Relaxed surfaces of Hg9Sc2Ge4F24 (P-3)

Miller indices refer to the conventional cell with roughly a = 5.2 Å, c = 26.5 Å. A slab's termination, or an adsorbate's site, needn't be the most stable one. Unless it was free, the lattice is the bulk crystal's, which may come from another functional.

A (0001) slab (24 F, 4 Ge, 9 Hg and 2 Sc atoms), relaxed in r2SCAN+D4:
39
Lattice="5.1345 0 0 -2.5673 4.4466 0 0 0 38.1199" pbc="T T F"
Hg -0.848 1.482 7.452
Hg 1.708 2.971 7.452
Hg -0.86 4.44 7.452
F 3.451 0.28 9.988
F 1.084 1.318 9.988
F 3.167 2.849 9.988
Ge 2.567 1.482 10.902
F 2.049 0.123 12.079
F 4.004 1.714 12.079
F 1.649 2.61 12.079
Sc 0 2.964 13.219
F 0.531 1.349 14.301
F -1.664 3.312 14.301
F 1.133 4.232 14.301
Ge 0 0 15.513
F 1.496 0.147 16.391
F 4.26 1.222 16.391
F 1.946 3.078 16.391
Hg 2.567 1.482 19.031
Hg 0 0 19.06
Hg 0 2.964 19.089
F 0.621 1.368 21.729
F -1.693 3.225 21.729
F 1.072 4.3 21.729
Ge 0 0 22.607
F 1.434 0.215 23.819
F 4.231 1.135 23.819
F 2.036 3.097 23.819
Sc 2.567 1.482 24.9
F 0.919 1.836 26.041
F -1.436 2.733 26.041
F 0.518 4.324 26.041
Ge 0 2.964 27.218
F -0.599 1.598 28.132
F 1.483 3.129 28.132
F -0.884 4.167 28.132
Hg 3.427 0.006 30.668
Hg 0.859 1.476 30.668
Hg 3.416 2.965 30.668
